Relaxed structures from a DFT study of NH2NH adsorbed on Ru(0001) precovered with 1.3 (Cp) per nm²

They can include metastable forms and reference structures, such as a clean host or a free molecule. Learned potentials proposed many of the starting structures, and made any amorphous part.

A slab (C10H13N2Ru100), relaxed in rev-vdW-DF2 with the first 50 atoms held:
125
Lattice="13.5531 0 0 -6.7765 11.7373 0 0 0 22.5" pbc="T T F"
Ru 0 1.565 6
Ru 2.711 1.565 6
Ru 5.421 1.565 6
Ru 8.132 1.565 6
Ru 10.842 1.565 6
Ru -1.355 3.912 6
Ru 1.355 3.912 6
Ru 4.066 3.912 6
Ru 6.777 3.912 6
Ru 9.487 3.912 6
Ru -2.711 6.26 6
Ru 0 6.26 6
Ru 2.711 6.26 6
Ru 5.421 6.26 6
Ru 8.132 6.26 6
Ru -4.066 8.607 6
Ru -1.355 8.607 6
Ru 1.355 8.607 6
Ru 4.066 8.607 6
Ru 6.776 8.607 6
Ru -5.421 10.955 6
Ru -2.711 10.955 6
Ru 0 10.955 6
Ru 2.711 10.955 6
Ru 5.421 10.955 6
Ru 1.355 0.782 8.138
Ru 4.066 0.782 8.138
Ru 6.777 0.782 8.138
Ru 9.487 0.782 8.138
Ru 12.198 0.782 8.138
Ru 0 3.13 8.138
Ru 2.711 3.13 8.138
Ru 5.421 3.13 8.138
Ru 8.132 3.13 8.138
Ru 10.843 3.13 8.138
Ru -1.355 5.477 8.138
Ru 1.355 5.477 8.138
Ru 4.066 5.477 8.138
Ru 6.777 5.477 8.138
Ru 9.487 5.477 8.138
Ru -2.711 7.825 8.138
Ru 0 7.825 8.138
Ru 2.711 7.825 8.138
Ru 5.421 7.825 8.138
Ru 8.132 7.825 8.138
Ru -4.066 10.172 8.138
Ru -1.355 10.172 8.138
Ru 1.355 10.172 8.138
Ru 4.066 10.172 8.138
Ru 6.777 10.172 8.138
Ru 5.413 6.259 10.245
Ru -0.003 1.566 10.277
Ru 2.711 1.56 10.272
Ru 5.418 1.559 10.259
Ru 8.139 1.558 10.284
Ru 10.843 1.566 10.264
Ru -1.35 3.915 10.265
Ru 1.351 3.913 10.283
Ru 4.059 3.914 10.273
Ru 6.779 3.915 10.292
Ru 9.495 3.916 10.271
Ru -2.708 6.256 10.268
Ru 0 6.258 10.274
Ru 2.708 6.261 10.273
Ru 8.133 6.262 10.274
Ru -4.062 8.609 10.278
Ru -1.352 8.601 10.275
Ru 1.352 8.604 10.282
Ru 4.063 8.607 10.284
Ru 6.778 8.606 10.268
Ru 2.711 10.949 10.269
Ru 5.425 10.947 10.27
Ru -5.423 10.952 10.264
Ru -2.715 10.958 10.275
Ru 0.009 10.954 10.264
Ru 1.393 0.771 12.333
Ru 2.679 3.15 12.327
Ru 8.148 3.147 12.309
Ru 0.032 3.157 12.33
Ru -1.351 5.497 12.334
Ru 1.363 5.476 12.344
Ru 4.027 5.47 12.329
Ru 9.521 5.481 12.323
Ru -2.68 7.831 12.332
Ru 0.008 7.816 12.344
Ru 2.683 7.835 12.334
Ru -1.348 10.117 12.32
Ru 1.34 10.147 12.336
Ru 4.048 10.147 12.333
Ru -4.051 10.192 12.334
Ru 6.814 10.186 12.327
Ru 4.084 0.76 12.396
Ru 6.739 0.764 12.373
Ru 9.466 0.776 12.377
Ru 12.224 0.777 12.357
Ru 5.408 3.141 12.351
Ru 10.848 3.137 12.436
Ru 6.792 5.479 12.378
Ru 5.42 7.829 12.36
Ru 8.168 7.84 12.425
N 5.42 0.996 14.021
N 5.399 2.398 14.406
C 5.86 6.375 14.445
C 10.824 0.323 14.452
C 12.043 1.111 14.489
C 9.674 1.203 14.504
C 11.631 2.523 14.536
C 7.212 5.851 14.49
C 8.121 7.018 14.528
C 5.899 7.832 14.476
C 7.323 8.211 14.521
C 10.198 2.584 14.55
H 4.004 11.006 14.745
H 5.396 0.377 14.841
H 4.981 5.807 14.763
H 4.535 2.626 14.918
H -1.275 3.313 14.922
H 9.127 6.968 14.947
H 7.668 9.168 14.916
H 12.957 0.755 14.968
H 8.743 0.908 14.991
H 6.227 2.639 14.968
H 9.64 3.415 14.985
H 7.459 4.917 14.999
H 5.131 8.405 15.001

A slab (C10H13N2Ru100), relaxed in rev-vdW-DF2 with the first 50 atoms held:
125
Lattice="13.5531 0 0 -6.7765 11.7373 0 0 0 22.5" pbc="T T F"
Ru 0 1.565 6
Ru 2.711 1.565 6
Ru 5.421 1.565 6
Ru 8.132 1.565 6
Ru 10.842 1.565 6
Ru -1.355 3.912 6
Ru 1.355 3.912 6
Ru 4.066 3.912 6
Ru 6.777 3.912 6
Ru 9.487 3.912 6
Ru -2.711 6.26 6
Ru 0 6.26 6
Ru 2.711 6.26 6
Ru 5.421 6.26 6
Ru 8.132 6.26 6
Ru -4.066 8.607 6
Ru -1.355 8.607 6
Ru 1.355 8.607 6
Ru 4.066 8.607 6
Ru 6.776 8.607 6
Ru -5.421 10.955 6
Ru -2.711 10.955 6
Ru 0 10.955 6
Ru 2.711 10.955 6
Ru 5.421 10.955 6
Ru 1.355 0.782 8.138
Ru 4.066 0.782 8.138
Ru 6.777 0.782 8.138
Ru 9.487 0.782 8.138
Ru 12.198 0.782 8.138
Ru 0 3.13 8.138
Ru 2.711 3.13 8.138
Ru 5.421 3.13 8.138
Ru 8.132 3.13 8.138
Ru 10.843 3.13 8.138
Ru -1.355 5.477 8.138
Ru 1.355 5.477 8.138
Ru 4.066 5.477 8.138
Ru 6.777 5.477 8.138
Ru 9.487 5.477 8.138
Ru -2.711 7.825 8.138
Ru 0 7.825 8.138
Ru 2.711 7.825 8.138
Ru 5.421 7.825 8.138
Ru 8.132 7.825 8.138
Ru -4.066 10.172 8.138
Ru -1.355 10.172 8.138
Ru 1.355 10.172 8.138
Ru 4.066 10.172 8.138
Ru 6.777 10.172 8.138
Ru 2.708 10.955 10.245
Ru -0.001 1.563 10.283
Ru 2.712 1.556 10.271
Ru 5.415 1.566 10.263
Ru 8.135 1.572 10.266
Ru 10.849 1.568 10.258
Ru -1.357 3.912 10.267
Ru 1.35 3.91 10.284
Ru 4.074 3.914 10.274
Ru 6.785 3.917 10.269
Ru 9.491 3.915 10.287
Ru -2.712 6.262 10.276
Ru -0.008 6.261 10.271
Ru 2.712 6.263 10.259
Ru 5.431 6.255 10.272
Ru 8.135 6.262 10.28
Ru -4.061 8.606 10.274
Ru -1.361 8.607 10.284
Ru 1.359 8.608 10.272
Ru 4.061 8.61 10.279
Ru 6.781 8.61 10.275
Ru -5.416 10.955 10.269
Ru -2.713 10.953 10.266
Ru -0.001 10.958 10.279
Ru 5.421 10.953 10.272
Ru 1.369 0.785 12.33
Ru 6.778 0.771 12.348
Ru 9.507 0.786 12.343
Ru 0.017 3.133 12.334
Ru 2.67 3.104 12.314
Ru 8.166 3.168 12.335
Ru 10.839 3.161 12.334
Ru -1.369 5.469 12.338
Ru 6.796 5.505 12.342
Ru 9.483 5.48 12.342
Ru -2.702 7.822 12.346
Ru -0.026 7.846 12.327
Ru 5.479 7.821 12.312
Ru 8.14 7.82 12.343
Ru -1.357 10.133 12.325
Ru 1.347 10.126 12.327
Ru -4.079 10.161 12.334
Ru 6.814 10.16 12.327
Ru 4.062 0.773 12.437
Ru 12.226 0.782 12.417
Ru 5.409 3.153 12.36
Ru 1.311 5.461 12.361
Ru 4.057 5.511 12.373
Ru 2.727 7.782 12.378
Ru 4.075 10.157 12.4
N 3.188 6.525 14.027
C 6.53 2.133 14.431
N 1.964 5.838 14.404
C 4.93 0.421 14.543
C 9.914 0.618 14.46
C 6.379 0.693 14.481
C 11.299 1.114 14.504
C 4.234 1.673 14.549
C 5.224 2.763 14.487
C 4.614 10.498 14.519
C 3.23 10.891 14.473
C 5.423 11.736 14.533
H 7.45 2.66 14.71
H 2.411 10.247 14.805
H 11.554 2.111 14.867
H 2.159 4.981 14.94
H 1.329 6.457 14.926
H 3.719 6.829 14.853
H -2.256 11.231 14.944
H 7.105 0.035 14.961
H 13.205 0.039 14.953
H 9.126 1.136 15.011
H 3.229 1.805 14.951
H 5.071 3.725 14.98
H 4.966 9.568 14.966

A slab (C10H13N2Ru100), relaxed in rev-vdW-DF2 with the first 50 atoms held:
125
Lattice="13.5531 0 0 -6.7765 11.7373 0 0 0 22.5" pbc="T T F"
Ru 0 1.565 6
Ru 2.711 1.565 6
Ru 5.421 1.565 6
Ru 8.132 1.565 6
Ru 10.842 1.565 6
Ru -1.355 3.912 6
Ru 1.355 3.912 6
Ru 4.066 3.912 6
Ru 6.777 3.912 6
Ru 9.487 3.912 6
Ru -2.711 6.26 6
Ru 0 6.26 6
Ru 2.711 6.26 6
Ru 5.421 6.26 6
Ru 8.132 6.26 6
Ru -4.066 8.607 6
Ru -1.355 8.607 6
Ru 1.355 8.607 6
Ru 4.066 8.607 6
Ru 6.776 8.607 6
Ru -5.421 10.955 6
Ru -2.711 10.955 6
Ru 0 10.955 6
Ru 2.711 10.955 6
Ru 5.421 10.955 6
Ru 1.355 0.782 8.138
Ru 4.066 0.782 8.138
Ru 6.777 0.782 8.138
Ru 9.487 0.782 8.138
Ru 12.198 0.782 8.138
Ru 0 3.13 8.138
Ru 2.711 3.13 8.138
Ru 5.421 3.13 8.138
Ru 8.132 3.13 8.138
Ru 10.843 3.13 8.138
Ru -1.355 5.477 8.138
Ru 1.355 5.477 8.138
Ru 4.066 5.477 8.138
Ru 6.777 5.477 8.138
Ru 9.487 5.477 8.138
Ru -2.711 7.825 8.138
Ru 0 7.825 8.138
Ru 2.711 7.825 8.138
Ru 5.421 7.825 8.138
Ru 8.132 7.825 8.138
Ru -4.066 10.172 8.138
Ru -1.355 10.172 8.138
Ru 1.355 10.172 8.138
Ru 4.066 10.172 8.138
Ru 6.777 10.172 8.138
Ru 6.782 8.607 10.249
Ru -0.001 1.559 10.275
Ru 2.712 1.564 10.277
Ru 5.425 1.563 10.251
Ru 8.129 1.56 10.273
Ru 10.84 1.564 10.283
Ru -1.358 3.913 10.251
Ru 1.352 3.917 10.261
Ru 4.063 3.919 10.276
Ru 6.778 3.916 10.275
Ru 9.488 3.918 10.272
Ru -2.712 6.26 10.274
Ru -0.003 6.256 10.27
Ru 2.71 6.263 10.283
Ru 5.423 6.26 10.262
Ru 8.13 6.263 10.282
Ru -4.062 8.612 10.279
Ru -1.354 8.6 10.272
Ru 1.351 8.608 10.277
Ru 4.064 8.612 10.262
Ru -5.419 10.955 10.278
Ru -2.712 10.962 10.277
Ru 0.004 10.964 10.274
Ru 2.71 10.957 10.273
Ru 5.421 10.952 10.276
Ru 1.409 0.784 12.324
Ru 9.452 0.805 12.332
Ru 12.18 0.796 12.323
Ru 2.708 3.136 12.322
Ru 10.814 3.11 12.334
Ru 8.171 3.159 12.329
Ru 4.087 5.479 12.32
Ru 6.789 5.47 12.332
Ru 9.452 5.485 12.334
Ru -2.736 7.848 12.331
Ru 2.698 7.835 12.32
Ru 8.166 7.812 12.331
Ru 0.011 7.855 12.33
Ru -1.353 10.118 12.321
Ru -4.033 10.182 12.337
Ru 1.335 10.18 12.331
Ru 4.085 0.768 12.407
Ru 6.768 0.762 12.393
Ru 0.004 3.123 12.356
Ru 5.42 3.175 12.369
Ru -1.374 5.492 12.396
Ru 1.379 5.49 12.436
Ru 5.423 7.825 12.351
Ru 4.046 10.196 12.428
Ru 6.797 10.19 12.399
N 5.441 1.006 14.012
N 5.455 2.404 14.402
C 0.082 3.585 14.471
C -1.152 4.374 14.472
C 1.188 4.558 14.516
C -0.829 5.776 14.517
C 0.644 5.886 14.539
C 5.358 8.298 14.468
C 6.579 9.109 14.475
C 4.234 9.248 14.508
C 6.228 10.505 14.515
C 4.751 10.589 14.53
H 5.446 0.383 14.829
H -2.114 3.966 14.795
H 7.542 8.717 14.81
H 6.316 2.64 14.915
H 2.176 4.306 14.902
H 3.247 8.978 14.886
H 0.142 2.637 15.013
H 4.621 2.643 14.954
H -1.482 6.53 14.958
H 1.16 6.745 14.969
H 5.314 7.346 15.004
H 6.866 11.268 14.963
H 4.214 11.436 14.958

A slab (C10H13N2Ru100), relaxed in rev-vdW-DF2 with the first 50 atoms held:
125
Lattice="13.5531 0 0 -6.7765 11.7373 0 0 0 22.5" pbc="T T F"
Ru 0 1.565 6
Ru 2.711 1.565 6
Ru 5.421 1.565 6
Ru 8.132 1.565 6
Ru 10.842 1.565 6
Ru -1.355 3.912 6
Ru 1.355 3.912 6
Ru 4.066 3.912 6
Ru 6.777 3.912 6
Ru 9.487 3.912 6
Ru -2.711 6.26 6
Ru 0 6.26 6
Ru 2.711 6.26 6
Ru 5.421 6.26 6
Ru 8.132 6.26 6
Ru -4.066 8.607 6
Ru -1.355 8.607 6
Ru 1.355 8.607 6
Ru 4.066 8.607 6
Ru 6.776 8.607 6
Ru -5.421 10.955 6
Ru -2.711 10.955 6
Ru 0 10.955 6
Ru 2.711 10.955 6
Ru 5.421 10.955 6
Ru 1.355 0.782 8.138
Ru 4.066 0.782 8.138
Ru 6.777 0.782 8.138
Ru 9.487 0.782 8.138
Ru 12.198 0.782 8.138
Ru 0 3.13 8.138
Ru 2.711 3.13 8.138
Ru 5.421 3.13 8.138
Ru 8.132 3.13 8.138
Ru 10.843 3.13 8.138
Ru -1.355 5.477 8.138
Ru 1.355 5.477 8.138
Ru 4.066 5.477 8.138
Ru 6.777 5.477 8.138
Ru 9.487 5.477 8.138
Ru -2.711 7.825 8.138
Ru 0 7.825 8.138
Ru 2.711 7.825 8.138
Ru 5.421 7.825 8.138
Ru 8.132 7.825 8.138
Ru -4.066 10.172 8.138
Ru -1.355 10.172 8.138
Ru 1.355 10.172 8.138
Ru 4.066 10.172 8.138
Ru 6.777 10.172 8.138
Ru -0.001 1.567 10.264
Ru 2.707 1.561 10.276
Ru 5.424 1.564 10.26
Ru 8.134 1.559 10.268
Ru 10.846 1.565 10.282
Ru -1.357 3.918 10.271
Ru 1.348 3.914 10.28
Ru 4.065 3.92 10.286
Ru 6.779 3.92 10.274
Ru 9.484 3.916 10.284
Ru -2.709 6.261 10.268
Ru -0.007 6.258 10.257
Ru 2.71 6.268 10.28
Ru 5.424 6.264 10.26
Ru 8.129 6.26 10.277
Ru -4.065 8.603 10.283
Ru -1.357 8.6 10.269
Ru 1.35 8.606 10.263
Ru 4.071 8.609 10.27
Ru 6.778 8.604 10.289
Ru -5.423 10.945 10.264
Ru 5.425 10.948 10.281
Ru -2.722 10.956 10.277
Ru 0.008 10.955 10.275
Ru 2.717 10.957 10.256
Ru 9.456 0.804 12.328
Ru 8.163 3.142 12.329
Ru 2.712 3.179 12.317
Ru 10.809 3.158 12.325
Ru -1.379 5.488 12.329
Ru 1.35 5.458 12.319
Ru 4.073 5.475 12.333
Ru 6.777 5.494 12.339
Ru 9.487 5.474 12.344
Ru -2.733 7.811 12.338
Ru 5.45 7.815 12.338
Ru 8.14 7.83 12.342
Ru -4.047 10.144 12.34
Ru -1.401 10.134 12.306
Ru 6.771 10.116 12.345
Ru 4.085 10.168 12.333
Ru 1.382 0.78 12.359
Ru 4.105 0.776 12.378
Ru 6.751 0.786 12.377
Ru 12.172 0.779 12.364
Ru -0.003 3.135 12.434
Ru 5.429 3.173 12.364
Ru -0.008 7.812 12.437
Ru 2.719 7.812 12.372
Ru 1.353 10.186 12.359
N 5.429 1.012 14.027
N 5.445 2.416 14.405
C -0.065 0.309 14.45
C 1.134 1.128 14.487
C 12.319 1.158 14.504
C 0.681 2.531 14.548
C 2.279 7.697 14.51
C 0.159 8.733 14.535
C 2.472 9.128 14.454
C 1.18 9.797 14.479
C -0.751 2.548 14.552
C 0.823 7.461 14.55
H 6.704 10.988 14.732
H 3.406 9.617 14.751
H 5.425 0.402 14.854
H 4.609 2.673 14.947
H 6.303 2.658 14.92
H 1.3 3.335 14.948
H -1.353 3.368 14.944
H -0.844 8.893 14.933
H 2.047 0.785 14.978
H 11.38 0.85 14.968
H 0.383 6.555 14.967
H 2.999 7.02 14.972
H 1.046 10.759 14.979
